Relaxed structures: Tl2MnSiSe4

One point defect at a time was put into Tl2MnSiSe4: Si vacancy; Tl-on-Si antisite. The perfect cell has 32 atoms. Its lattice was held, and the atoms relaxed.

Tl2MnSiSe4 (I-42m), spin-polarized, not the ground state, relaxed in r2SCAN:
{"group": "I-42m", "cell": {"a": 8.114, "c": 6.516}, "sites": [["Mn", "2a", 0, 0, 0], ["Se", "8i", 0.1573, 0.1573, 0.7179], ["Si", "2b", 0, 0, 0.5], ["Tl", "4c", 0, 0.5, 0]]}

A neutral Si vacancy in Tl2MnSiSe4 (I-42m), 32-atom cell, spin-polarized, not the ground state, relaxed in r2SCAN:
{"group": "I-4m2", "cell": {"a": 11.475, "c": 13.033}, "sites": [["Mn", "4e", 0, 0, 0.2473], ["Mn", "4f", 0, 0.5, 0.0028], ["Se", "8i", 0, 0.1546, 0.1112], ["Se", "8i", 0, 0.1573, 0.6377], ["Se", "8i", 0, 0.3424, 0.3586], ["Se", "8i", 0, 0.3467, 0.8631], ["Si", "2a", 0, 0, 0], ["Si", "2c", 0, 0.5, 0.25], ["Si", "2d", 0, 0.5, 0.75], ["Tl", "8g", 0.2165, 0.2165, 0.5], ["Tl", "8h", 0.2427, 0.2573, 0.75]]}

A neutral Si vacancy in Tl2MnSiSe4 (I-42m), 32-atom cell, spin-polarized, not the ground state, relaxed in PBEsol:
{"group": "I-4m2", "cell": {"a": 11.228, "c": 12.779}, "sites": [["Mn", "4e", 0, 0, 0.2486], ["Mn", "4f", 0, 0.5, 0.004], ["Se", "8i", 0, 0.1574, 0.115], ["Se", "8i", 0, 0.1577, 0.6393], ["Se", "8i", 0, 0.3381, 0.3603], ["Se", "8i", 0, 0.3434, 0.8666], ["Si", "2a", 0, 0, 0], ["Si", "2c", 0, 0.5, 0.25], ["Si", "2d", 0, 0.5, 0.75], ["Tl", "8g", 0.2201, 0.2201, 0.5], ["Tl", "8h", 0.2419, 0.2581, 0.75]]}

A neutral Tl-on-Si antisite in Tl2MnSiSe4 (I-42m), 32-atom cell, spin-polarized, not the ground state, relaxed in r2SCAN:
{"group": "I-4m2", "cell": {"a": 11.475, "c": 13.033}, "sites": [["Mn", "4e", 0, 0, 0.245], ["Mn", "4f", 0, 0.5, 0.0021], ["Se", "8i", 0, 0.1586, 0.1067], ["Se", "8i", 0, 0.174, 0.635], ["Se", "8i", 0, 0.3426, 0.359], ["Se", "8i", 0, 0.3451, 0.8619], ["Si", "2a", 0, 0, 0], ["Si", "2c", 0, 0.5, 0.25], ["Si", "2d", 0, 0.5, 0.75], ["Tl", "2b", 0, 0, 0.5], ["Tl", "8g", 0.2451, 0.2451, 0.5], ["Tl", "8h", 0.2454, 0.2546, 0.75]]}

A neutral Tl-on-Si antisite in Tl2MnSiSe4 (I-42m), 32-atom cell, spin-polarized, not the ground state, relaxed in PBEsol:
{"group": "I-4m2", "cell": {"a": 11.228, "c": 12.779}, "sites": [["Mn", "4e", 0, 0, 0.2453], ["Mn", "4f", 0, 0.5, 0.0023], ["Se", "8i", 0, 0.1625, 0.1093], ["Se", "8i", 0, 0.1777, 0.6379], ["Se", "8i", 0, 0.3389, 0.3614], ["Se", "8i", 0, 0.3414, 0.8648], ["Si", "2a", 0, 0, 0], ["Si", "2c", 0, 0.5, 0.25], ["Si", "2d", 0, 0.5, 0.75], ["Tl", "2b", 0, 0, 0.5], ["Tl", "8g", 0.245, 0.245, 0.5], ["Tl", "8h", 0.2467, 0.2533, 0.75]]}
